Relaxed structures from a DFT study of C on S's site beside C on S's site in the same plane in free-standing monolayer 2H-MoS2

They can include metastable forms and reference structures, such as a clean host or a free molecule. Learned potentials proposed many of the starting structures, and made any amorphous part.

A slab (C2Mo36S70, charge +1, net moment 1 μB), relaxed in rev-vdW-DF2:
108
Lattice="19.0201 0 0 -9.5101 16.4719 0 0 0 19" pbc="T T F"
S 0.018 1.808 7.819
S -1.595 4.6 7.824
S 15.787 1.793 7.913
S 1.628 4.6 7.916
S 3.226 1.809 7.953
S 6.36 1.829 8.022
S 9.505 1.83 8.032
S 12.649 1.82 8.004
S 4.775 4.582 8.01
S 7.928 4.578 8.037
S 11.077 4.577 8.028
S 14.22 4.57 7.959
S 3.185 7.335 8.01
S 6.347 7.324 8.039
S 9.507 7.323 8.043
S 12.669 7.326 8.025
S -3.187 7.36 7.971
S 0.01 7.381 7.952
S -4.761 10.077 8.028
S -1.585 10.092 8.011
S 1.594 10.084 8.021
S 4.759 10.068 8.037
S 7.926 10.062 8.043
S 11.092 10.065 8.041
S -6.333 12.8 8.028
S -3.167 12.813 8.028
S 0.001 12.818 8.029
S 3.167 12.807 8.031
S 6.331 12.795 8.028
S 9.51 12.799 8.024
S -7.899 15.523 7.972
S -4.733 15.544 8.011
S 4.73 15.535 8.003
S 7.898 15.521 7.959
S -1.579 15.555 8.03
S 1.574 15.551 8.027
Mo 17.417 2.731 9.41
Mo 15.846 0.005 9.531
Mo 19.011 0 9.479
Mo 14.269 2.74 9.532
Mo 1.595 2.751 9.458
Mo 0.012 5.499 9.457
Mo 15.844 5.483 9.479
Mo 3.176 0 9.551
Mo 6.342 0 9.592
Mo 9.51 0.001 9.601
Mo 4.753 2.74 9.566
Mo 7.926 2.747 9.603
Mo 11.093 2.745 9.593
Mo 3.165 5.488 9.553
Mo 6.338 5.489 9.601
Mo 9.508 5.491 9.609
Mo 12.683 5.483 9.575
Mo -4.746 8.235 9.578
Mo -1.582 8.24 9.551
Mo 1.58 8.238 9.566
Mo 4.753 8.235 9.6
Mo 7.926 8.236 9.614
Mo 11.096 8.234 9.607
Mo -6.338 10.982 9.605
Mo -3.171 10.983 9.594
Mo 0.001 10.983 9.591
Mo 3.171 10.981 9.603
Mo 6.339 10.979 9.608
Mo 9.509 10.983 9.606
Mo -7.921 13.735 9.578
Mo -4.754 13.725 9.594
Mo -1.584 13.727 9.6
Mo 1.585 13.726 9.601
Mo 4.753 13.725 9.593
Mo 7.92 13.733 9.574
Mo 3.166 16.47 9.583
C 0.011 1.859 10.293
C -1.552 4.569 10.287
S 3.12 1.835 11.1
S 12.706 1.836 11.139
S 15.909 1.864 11.071
S 1.52 4.539 11.075
S 4.729 4.568 11.144
S 14.317 4.562 11.103
S -3.14 7.272 11.105
S -0.02 7.276 11.1
S 3.151 7.302 11.144
S -1.582 10.049 11.148
S -7.952 15.606 11.105
S -4.768 15.567 11.148
S 4.772 15.576 11.139
S 7.939 15.608 11.102
S 6.324 1.831 11.158
S 9.514 1.831 11.17
S 7.92 4.574 11.176
S 11.109 4.572 11.163
S 6.332 7.316 11.175
S 9.514 7.32 11.181
S 12.698 7.308 11.155
S -4.747 10.057 11.163
S 1.578 10.052 11.158
S 4.751 10.063 11.175
S 7.926 10.07 11.18
S 11.098 10.068 11.175
S -6.344 12.823 11.162
S -3.171 12.811 11.166
S 0 12.809 11.168
S 3.173 12.814 11.17
S 6.344 12.825 11.162
S 9.508 12.833 11.155
S -1.587 15.558 11.169
S 1.591 15.56 11.166

A slab (C2Mo81S160, charge +1, net moment 1 μB), relaxed in r2SCAN+rVV10:
243
Lattice="28.5506 0 0 -14.2753 24.7256 0 0 0 19" pbc="T T F"
S 0.016 1.804 7.795
S -1.601 4.606 7.797
S 3.237 1.807 7.934
S 25.311 1.792 7.89
S 1.64 4.61 7.886
S 23.734 4.573 7.94
S 0.012 7.395 7.934
S 12.655 23.763 7.94
S 6.38 1.827 8.025
S 22.164 1.817 7.997
S 4.792 4.586 8
S 20.587 4.58 8.029
S 6.363 7.337 8.046
S 22.185 7.338 8.022
S -3.195 7.376 7.957
S 3.196 7.351 8
S -4.773 10.098 8.036
S -1.589 10.114 8.013
S 1.6 10.106 8.025
S -11.089 21.037 8.036
S 11.088 21.034 8.029
S 14.275 21.039 8.022
S -12.658 23.765 7.957
S -9.484 23.787 8.013
S 6.321 23.796 8.041
S 9.484 23.78 7.997
S 9.533 1.831 8.066
S 12.693 1.832 8.082
S 15.853 1.831 8.078
S 19.011 1.827 8.051
S 7.951 4.583 8.052
S 11.111 4.581 8.079
S 14.273 4.581 8.085
S 17.433 4.58 8.069
S 9.528 7.331 8.076
S 12.692 7.329 8.089
S 15.855 7.329 8.085
S 19.019 7.332 8.062
S 4.772 10.089 8.052
S 7.941 10.08 8.076
S 11.108 10.076 8.09
S 14.274 10.075 8.093
S 17.441 10.077 8.084
S 20.609 10.082 8.064
S -6.352 12.831 8.072
S -3.177 12.839 8.058
S 0.003 12.842 8.054
S 3.18 12.835 8.066
S 6.351 12.826 8.079
S 9.521 12.821 8.089
S 12.69 12.819 8.093
S 15.859 12.819 8.091
S 19.028 12.823 8.084
S -7.932 15.567 8.082
S -4.76 15.573 8.079
S -1.586 15.578 8.076
S 1.588 15.576 8.078
S 4.761 15.571 8.082
S 7.931 15.565 8.085
S 11.103 15.561 8.085
S 14.275 15.56 8.084
S 17.447 15.562 8.084
S -9.512 18.304 8.072
S -6.341 18.311 8.079
S -3.17 18.316 8.083
S 0 18.318 8.085
S 3.17 18.314 8.083
S 6.34 18.308 8.077
S 9.511 18.302 8.069
S 12.687 18.299 8.062
S 15.864 18.301 8.064
S -7.917 21.049 8.058
S 7.916 21.045 8.051
S -4.75 21.058 8.076
S -1.584 21.061 8.085
S 1.582 21.06 8.083
S 4.748 21.055 8.071
S -6.324 23.802 8.054
S -3.164 23.808 8.078
S -0.002 23.808 8.083
S 3.161 23.805 8.071
Mo 26.942 2.733 9.367
Mo 1.6 2.758 9.413
Mo 0.017 5.502 9.413
Mo 25.362 5.489 9.441
Mo 14.263 24.715 9.441
Mo 3.18 -0.001 9.526
Mo 25.374 0.003 9.501
Mo 4.759 2.74 9.542
Mo 23.793 2.742 9.501
Mo 3.173 5.495 9.52
Mo -1.583 8.249 9.526
Mo 1.58 8.246 9.541
Mo 6.348 0.001 9.586
Mo 9.518 0 9.624
Mo 12.69 0.001 9.639
Mo 15.861 0 9.635
Mo 19.033 -0.001 9.612
Mo 22.202 -0.002 9.568
Mo 7.933 2.749 9.605
Mo 11.104 2.749 9.634
Mo 14.275 2.748 9.639
Mo 17.447 2.748 9.624
Mo 20.617 2.747 9.583
Mo 6.345 5.494 9.589
Mo 9.517 5.496 9.627
Mo 12.69 5.496 9.642
Mo 15.861 5.496 9.637
Mo 19.032 5.494 9.612
Mo 22.204 5.486 9.554
Mo -4.751 8.243 9.56
Mo 4.758 8.242 9.589
Mo 7.932 8.243 9.623
Mo 11.104 8.243 9.643
Mo 14.276 8.242 9.647
Mo 17.448 8.242 9.635
Mo 20.621 8.239 9.606
Mo -6.346 10.99 9.615
Mo -3.176 10.991 9.592
Mo 0.003 10.992 9.586
Mo 3.175 10.99 9.605
Mo 6.346 10.989 9.627
Mo 9.518 10.989 9.643
Mo 12.69 10.99 9.65
Mo 15.861 10.989 9.647
Mo 19.033 10.988 9.635
Mo -7.933 13.736 9.637
Mo -4.759 13.736 9.627
Mo -1.586 13.738 9.619
Mo 1.587 13.737 9.623
Mo 4.76 13.736 9.633
Mo 7.932 13.736 9.642
Mo 11.104 13.736 9.646
Mo 14.275 13.736 9.647
Mo 17.447 13.736 9.644
Mo -9.518 16.482 9.637
Mo -6.346 16.483 9.637
Mo -3.173 16.484 9.636
Mo 0 16.484 9.637
Mo 3.174 16.484 9.639
Mo 6.345 16.483 9.639
Mo 9.517 16.482 9.637
Mo 12.69 16.484 9.635
Mo 15.86 16.484 9.635
Mo -11.103 19.229 9.615
Mo -7.931 19.23 9.627
Mo -4.759 19.23 9.636
Mo -1.586 19.231 9.641
Mo 1.586 19.231 9.641
Mo 4.759 19.231 9.635
Mo 7.931 19.23 9.624
Mo 11.102 19.23 9.612
Mo 14.274 19.233 9.606
Mo -12.684 21.984 9.56
Mo -9.517 21.975 9.592
Mo -6.343 21.978 9.62
Mo -3.172 21.979 9.637
Mo 0 21.978 9.641
Mo 3.172 21.978 9.632
Mo 6.344 21.978 9.612
Mo 9.515 21.976 9.583
Mo 12.681 21.981 9.554
C 0.02 1.849 10.216
C -1.561 4.587 10.214
S 25.448 1.871 11.021
S 1.522 4.542 11.018
S 3.114 1.84 11.054
S 6.318 1.836 11.135
S 22.24 1.84 11.106
S 4.725 4.57 11.107
S 20.643 4.574 11.14
S 23.848 4.564 11.06
S -3.14 7.272 11.064
S -0.021 7.272 11.054
S 3.148 7.302 11.106
S 22.23 7.307 11.128
S -1.583 10.047 11.122
S 1.577 10.048 11.135
S -4.747 10.052 11.146
S -11.115 21.083 11.146
S 11.111 21.085 11.14
S 14.271 21.093 11.128
S -9.538 23.826 11.122
S 9.541 23.835 11.106
S -12.72 23.864 11.064
S 12.704 23.865 11.06
S 9.505 1.834 11.178
S 12.687 1.833 11.194
S 15.868 1.833 11.189
S 19.051 1.834 11.163
S 7.913 4.577 11.164
S 11.096 4.579 11.191
S 14.277 4.579 11.197
S 17.459 4.578 11.181
S 6.328 7.316 11.157
S 9.508 7.323 11.188
S 12.688 7.325 11.201
S 15.867 7.324 11.196
S 19.048 7.32 11.174
S 4.749 10.059 11.164
S 7.924 10.067 11.188
S 11.1 10.072 11.202
S 14.277 10.073 11.205
S 17.453 10.07 11.196
S 20.63 10.062 11.174
S -6.34 12.812 11.183
S -3.169 12.806 11.169
S -0.001 12.805 11.167
S 3.169 12.809 11.178
S 6.341 12.815 11.191
S 9.516 12.82 11.201
S 12.689 12.822 11.205
S 15.863 12.821 11.203
S 19.036 12.817 11.195
S -7.932 15.567 11.194
S -4.758 15.563 11.19
S -1.586 15.56 11.187
S 1.586 15.561 11.189
S 4.759 15.565 11.194
S 7.932 15.57 11.197
S 11.105 15.574 11.196
S 14.275 15.575 11.196
S 17.446 15.572 11.195
S -9.522 18.323 11.183
S -6.349 18.318 11.19
S -3.175 18.314 11.195
S 0 18.313 11.196
S 3.175 18.316 11.195
S 6.349 18.32 11.189
S 9.522 18.325 11.181
S 12.691 18.33 11.174
S 15.856 18.33 11.174
S -7.942 21.073 11.169
S -4.765 21.067 11.187
S -1.588 21.064 11.196
S 1.59 21.065 11.195
S 4.767 21.069 11.183
S 7.942 21.076 11.163
S -6.359 23.817 11.167
S -3.179 23.813 11.189
S 0.002 23.812 11.195
S 3.182 23.814 11.183
S 6.362 23.82 11.154

A slab (C2Mo36S70), relaxed in rev-vdW-DF2:
108
Lattice="19.0201 0 0 -9.5101 16.4719 0 0 0 19" pbc="T T F"
S 0.026 1.806 7.811
S -1.592 4.609 7.813
S 15.789 1.795 7.936
S 1.628 4.601 7.921
S 3.224 1.811 7.963
S 6.361 1.828 8.033
S 9.505 1.829 8.047
S 12.649 1.817 8.019
S 4.772 4.579 8.023
S 11.079 4.573 8.04
S 14.226 4.565 7.976
S 3.181 7.334 8.023
S 12.671 7.323 8.032
S -3.183 7.367 7.975
S 0.01 7.378 7.963
S -4.76 10.079 8.032
S -1.584 10.096 8.017
S 1.593 10.086 8.033
S 11.091 10.064 8.047
S -6.331 12.8 8.033
S -3.164 12.815 8.036
S 0.003 12.819 8.042
S 3.166 12.808 8.047
S 6.33 12.799 8.04
S 9.507 12.803 8.032
S -7.891 15.522 7.975
S -4.729 15.543 8.017
S 4.728 15.536 8.019
S 7.896 15.529 7.977
S -1.577 15.556 8.042
S 1.575 15.551 8.043
S 7.927 4.577 8.052
S 6.344 7.323 8.052
S 9.506 7.321 8.054
S 4.757 10.067 8.052
S 7.923 10.063 8.055
Mo -1.574 2.75 9.41
Mo 0.006 0.015 9.484
Mo 15.84 0.005 9.548
Mo 1.583 2.747 9.458
Mo 14.265 2.734 9.547
Mo -3.155 5.488 9.483
Mo 0.001 5.488 9.458
Mo 6.343 -0.001 9.602
Mo 9.51 -0.001 9.616
Mo 4.754 2.737 9.575
Mo 7.924 2.745 9.616
Mo 11.094 2.744 9.607
Mo 3.158 5.483 9.562
Mo 6.336 5.489 9.613
Mo 9.511 5.49 9.62
Mo 12.686 5.481 9.584
Mo -4.747 8.238 9.581
Mo -1.585 8.245 9.555
Mo 1.578 8.24 9.575
Mo 4.751 8.233 9.613
Mo 7.924 8.235 9.624
Mo 11.098 8.235 9.614
Mo -6.339 10.982 9.609
Mo -3.169 10.985 9.6
Mo 0.001 10.985 9.602
Mo 3.169 10.981 9.616
Mo 6.339 10.982 9.62
Mo 9.51 10.984 9.614
Mo -7.919 13.733 9.581
Mo -4.752 13.726 9.6
Mo -1.584 13.727 9.611
Mo 1.584 13.727 9.616
Mo 4.753 13.726 9.608
Mo 7.919 13.736 9.584
Mo -6.332 16.467 9.555
Mo 3.166 16.469 9.599
C -0.002 1.849 10.32
C -1.569 4.563 10.318
S 3.111 1.834 11.099
S 15.919 1.87 11.072
S 1.508 4.531 11.077
S 14.327 4.564 11.109
S -3.139 7.278 11.11
S -0.026 7.268 11.099
S -7.946 15.605 11.111
S 7.945 15.616 11.109
S 6.322 1.829 11.169
S 9.513 1.831 11.183
S 12.704 1.835 11.155
S 4.723 4.564 11.153
S 7.919 4.574 11.186
S 11.114 4.573 11.174
S 3.144 7.299 11.153
S 6.33 7.315 11.186
S 9.516 7.32 11.189
S 12.702 7.309 11.161
S -1.585 10.05 11.155
S -4.747 10.057 11.167
S 1.575 10.051 11.169
S 4.751 10.062 11.186
S 7.927 10.072 11.188
S 11.099 10.068 11.182
S -6.344 12.823 11.167
S -3.172 12.81 11.174
S -0.002 12.807 11.179
S 3.172 12.813 11.183
S 6.347 12.828 11.174
S 9.511 12.837 11.161
S -4.769 15.565 11.155
S -1.59 15.557 11.179
S 1.59 15.56 11.181
S 4.771 15.574 11.155

A slab (C2Mo81S160), relaxed in r2SCAN+rVV10:
243
Lattice="28.5506 0 0 -14.2753 24.7256 0 0 0 19" pbc="T T F"
S 0.028 1.804 7.79
S -1.596 4.616 7.792
S 25.311 1.793 7.916
S 1.635 4.607 7.902
S 0.012 7.391 7.95
S 3.235 1.809 7.95
S 6.377 1.826 8.039
S 22.165 1.814 8.017
S 4.782 4.583 8.019
S 20.595 4.576 8.045
S 23.747 4.569 7.962
S 3.188 7.345 8.019
S 22.192 7.333 8.033
S -3.189 7.381 7.963
S -4.769 10.099 8.043
S -1.587 10.116 8.021
S 1.597 10.104 8.039
S -11.087 21.04 8.044
S 11.088 21.043 8.045
S 14.274 21.048 8.034
S -12.649 23.768 7.964
S -9.481 23.788 8.021
S 9.482 23.783 8.017
S 12.658 23.776 7.963
S 9.53 1.831 8.079
S 12.692 1.832 8.093
S 15.855 1.83 8.09
S 19.014 1.826 8.068
S 7.943 4.581 8.068
S 11.107 4.581 8.091
S 14.273 4.58 8.095
S 17.437 4.579 8.082
S 6.355 7.332 8.063
S 9.522 7.329 8.089
S 12.689 7.328 8.098
S 15.857 7.327 8.093
S 19.024 7.328 8.073
S 4.767 10.083 8.068
S 7.935 10.076 8.089
S 11.104 10.074 8.099
S 14.273 10.074 8.099
S 17.443 10.075 8.09
S 20.613 10.08 8.07
S -6.35 12.83 8.078
S -3.177 12.84 8.067
S 0.004 12.842 8.065
S 3.178 12.832 8.079
S 6.348 12.824 8.091
S 9.518 12.82 8.098
S 12.688 12.819 8.099
S 15.859 12.819 8.096
S 19.03 12.822 8.089
S -7.931 15.568 8.087
S -4.759 15.574 8.085
S -1.585 15.579 8.084
S 1.589 15.576 8.088
S 4.76 15.57 8.093
S 7.93 15.566 8.095
S 11.102 15.563 8.093
S 14.274 15.563 8.09
S 17.447 15.564 8.089
S -9.512 18.306 8.078
S -6.339 18.312 8.085
S -3.169 18.317 8.09
S 0.001 18.318 8.094
S 3.171 18.315 8.094
S 6.34 18.31 8.09
S 9.512 18.306 8.082
S 12.686 18.305 8.073
S 15.862 18.305 8.072
S 7.916 21.048 8.068
S -7.913 21.051 8.063
S -4.749 21.058 8.084
S -1.583 21.062 8.094
S 1.583 21.061 8.094
S 4.749 21.056 8.085
S -6.324 23.803 8.065
S -3.164 23.808 8.088
S -0.001 23.809 8.094
S 3.162 23.805 8.085
S 6.322 23.797 8.06
Mo 1.585 2.75 9.424
Mo -1.578 2.75 9.37
Mo 0.002 5.494 9.424
Mo 0.007 0.011 9.451
Mo 25.367 0.006 9.523
Mo 23.793 2.736 9.522
Mo -3.16 5.495 9.451
Mo 3.159 5.487 9.539
Mo -1.586 8.251 9.534
Mo -11.095 24.721 9.535
Mo 6.349 -0.002 9.598
Mo 9.519 0 9.635
Mo 12.69 0 9.649
Mo 15.861 0 9.647
Mo 19.031 -0.001 9.628
Mo 4.758 2.738 9.558
Mo 7.93 2.746 9.62
Mo 11.103 2.748 9.645
Mo 14.275 2.748 9.65
Mo 17.447 2.747 9.637
Mo 20.619 2.745 9.601
Mo 6.338 5.492 9.607
Mo 9.514 5.494 9.64
Mo 15.862 5.495 9.647
Mo 19.037 5.493 9.624
Mo 22.213 5.483 9.568
Mo -4.749 8.245 9.568
Mo 1.578 8.246 9.558
Mo 4.753 8.238 9.607
Mo 7.927 8.24 9.638
Mo 17.45 8.241 9.642
Mo 20.625 8.238 9.615
Mo -6.344 10.989 9.622
Mo -3.172 10.994 9.6
Mo 0.001 10.994 9.598
Mo 3.171 10.989 9.62
Mo 6.343 10.987 9.64
Mo 19.035 10.987 9.64
Mo -7.931 13.736 9.642
Mo -4.759 13.738 9.633
Mo -1.586 13.739 9.628
Mo 1.587 13.738 9.635
Mo 4.759 13.736 9.645
Mo 17.447 13.736 9.648
Mo -9.517 16.484 9.642
Mo -6.345 16.484 9.643
Mo -3.172 16.485 9.643
Mo 0.001 16.485 9.645
Mo 3.173 16.484 9.649
Mo 6.345 16.483 9.65
Mo 9.518 16.484 9.647
Mo 12.689 16.486 9.642
Mo 15.861 16.486 9.64
Mo -11.103 19.232 9.621
Mo -7.929 19.23 9.633
Mo -4.757 19.231 9.643
Mo -1.586 19.231 9.649
Mo 4.758 19.23 9.647
Mo 7.93 19.231 9.637
Mo 11.103 19.234 9.624
Mo 14.275 19.237 9.615
Mo -12.682 21.985 9.568
Mo -9.512 21.976 9.6
Mo -6.342 21.977 9.628
Mo -3.171 21.978 9.645
Mo 3.171 21.978 9.645
Mo 6.342 21.977 9.629
Mo 9.514 21.978 9.601
Mo 12.682 21.99 9.568
Mo 7.925 24.722 9.589
Mo 12.688 5.495 9.652
Mo 11.102 8.242 9.652
Mo 14.276 8.242 9.654
Mo 9.516 10.988 9.652
Mo 12.689 10.989 9.656
Mo 15.862 10.989 9.652
Mo 7.931 13.735 9.652
Mo 11.103 13.737 9.654
Mo 14.275 13.737 9.652
Mo 1.586 19.231 9.651
Mo 0 21.978 9.651
C -0.003 1.85 10.263
C -1.571 4.565 10.261
S 25.454 1.875 11.03
S 1.503 4.531 11.033
S 3.106 1.838 11.061
S 6.317 1.831 11.15
S 22.239 1.839 11.127
S 4.716 4.564 11.125
S 23.862 4.566 11.071
S -3.137 7.276 11.075
S -0.028 7.265 11.061
S 3.138 7.297 11.124
S 22.237 7.307 11.138
S -1.585 10.048 11.133
S 1.572 10.049 11.15
S 14.275 21.099 11.138
S -9.538 23.824 11.133
S 9.539 23.834 11.128
S -12.714 23.865 11.075
S 12.712 23.877 11.071
S 9.505 1.832 11.19
S 12.687 1.832 11.204
S 15.867 1.833 11.201
S 19.05 1.835 11.179
S 7.91 4.575 11.179
S 11.095 4.578 11.202
S 14.277 4.579 11.206
S 17.461 4.579 11.193
S 20.65 4.575 11.155
S 6.323 7.314 11.174
S 9.507 7.322 11.2
S 12.688 7.325 11.209
S 15.868 7.325 11.204
S 19.051 7.321 11.183
S -4.744 10.054 11.154
S 4.745 10.057 11.179
S 7.922 10.066 11.2
S 11.1 10.072 11.21
S 14.277 10.073 11.21
S 17.455 10.07 11.201
S 20.632 10.061 11.181
S -6.34 12.812 11.188
S -3.169 12.809 11.178
S -0.003 12.807 11.177
S 3.167 12.81 11.19
S 6.34 12.814 11.202
S 9.515 12.82 11.209
S 12.69 12.823 11.21
S 15.863 12.822 11.207
S 19.037 12.817 11.199
S -7.931 15.568 11.198
S -4.758 15.564 11.196
S -1.587 15.561 11.196
S 1.585 15.563 11.2
S 4.758 15.565 11.204
S 7.932 15.57 11.206
S 11.106 15.574 11.204
S 14.276 15.576 11.201
S 17.446 15.573 11.199
S -9.522 18.324 11.188
S -6.348 18.317 11.196
S -3.174 18.314 11.202
S 0 18.313 11.205
S 3.174 18.315 11.206
S 6.349 18.319 11.201
S 9.524 18.326 11.193
S 12.694 18.333 11.183
S 15.858 18.332 11.182
S -11.113 21.085 11.154
S -7.94 21.071 11.176
S -4.764 21.065 11.196
S -1.588 21.063 11.205
S 1.588 21.064 11.206
S 4.765 21.067 11.197
S 7.941 21.075 11.179
S 11.115 21.09 11.155
S -6.358 23.814 11.177
S -3.178 23.811 11.2
S 0.001 23.811 11.206
S 3.179 23.813 11.197
S 6.359 23.818 11.173

A slab (C2Mo36S70, charge -1, net moment 1 μB), relaxed in rev-vdW-DF2:
108
Lattice="19.0201 0 0 -9.5101 16.4719 0 0 0 19" pbc="T T F"
S 0.028 1.81 7.801
S -1.588 4.609 7.802
S 3.214 1.813 7.978
S 6.356 1.827 8.045
S 12.654 1.817 8.034
S 15.805 1.804 7.965
S 1.608 4.588 7.95
S 4.765 4.576 8.036
S 14.244 4.562 7.996
S 3.176 7.329 8.036
S 12.676 7.321 8.044
S -3.174 7.353 7.993
S 0.008 7.368 7.977
S -4.756 10.076 8.045
S -1.583 10.092 8.029
S 1.59 10.082 8.045
S -6.333 12.805 8.045
S -3.164 12.815 8.049
S 9.508 12.808 8.044
S -7.899 15.537 7.993
S -4.732 15.546 8.029
S 4.731 15.541 8.034
S 7.903 15.546 7.996
S 9.506 1.828 8.06
S 7.926 4.576 8.065
S 11.087 4.573 8.054
S 6.341 7.322 8.065
S 9.507 7.32 8.067
S 4.756 10.067 8.065
S 7.923 10.064 8.068
S 11.094 10.065 8.06
S 0.003 12.819 8.055
S 3.166 12.809 8.061
S 6.334 12.806 8.055
S -1.578 15.555 8.055
S 1.576 15.551 8.057
Mo -1.545 2.767 9.443
Mo 0.004 0.059 9.5
Mo 1.556 2.723 9.478
Mo -3.118 5.465 9.5
Mo -0.032 5.477 9.477
Mo 3.178 0 9.568
Mo 9.509 -0.001 9.629
Mo 15.842 0.006 9.567
Mo 4.751 2.739 9.588
Mo 7.923 2.743 9.628
Mo 11.096 2.742 9.621
Mo 14.267 2.735 9.566
Mo 3.149 5.478 9.574
Mo 6.332 5.487 9.624
Mo 9.513 5.488 9.632
Mo 12.695 5.482 9.598
Mo -4.746 8.234 9.593
Mo -1.58 8.242 9.568
Mo 1.577 8.236 9.588
Mo 4.748 8.231 9.625
Mo 7.924 8.235 9.636
Mo 11.1 8.234 9.625
Mo -6.336 10.984 9.62
Mo -3.167 10.983 9.612
Mo 0 10.984 9.614
Mo 3.167 10.98 9.628
Mo 6.339 10.985 9.632
Mo 9.511 10.987 9.625
Mo -7.922 13.735 9.593
Mo -4.752 13.728 9.612
Mo -1.584 13.727 9.624
Mo 1.584 13.727 9.629
Mo 4.753 13.729 9.621
Mo 7.925 13.743 9.598
Mo -3.168 16.47 9.614
Mo 3.166 16.469 9.613
C -0.015 1.863 10.428
C -1.564 4.545 10.423
S 3.105 1.838 11.116
S 15.924 1.873 11.083
S 1.491 4.521 11.092
S 14.34 4.561 11.126
S -3.133 7.267 11.12
S -0.025 7.261 11.115
S -7.953 15.616 11.12
S 7.95 15.629 11.126
S 6.318 1.829 11.181
S 9.512 1.831 11.195
S 12.704 1.835 11.17
S 4.716 4.561 11.164
S 7.918 4.573 11.196
S 11.119 4.573 11.186
S 3.139 7.295 11.164
S 6.328 7.314 11.197
S 9.517 7.319 11.199
S 12.707 7.309 11.172
S -1.584 10.046 11.168
S 1.573 10.048 11.181
S -4.744 10.054 11.178
S 4.749 10.062 11.196
S 7.927 10.073 11.199
S 11.101 10.07 11.191
S -6.345 12.827 11.178
S -3.173 12.81 11.185
S -0.002 12.806 11.192
S 3.172 12.813 11.195
S 6.35 12.833 11.186
S 9.513 12.84 11.173
S -4.772 15.568 11.168
S -1.591 15.557 11.192
S 1.589 15.559 11.193
S 4.771 15.575 11.17
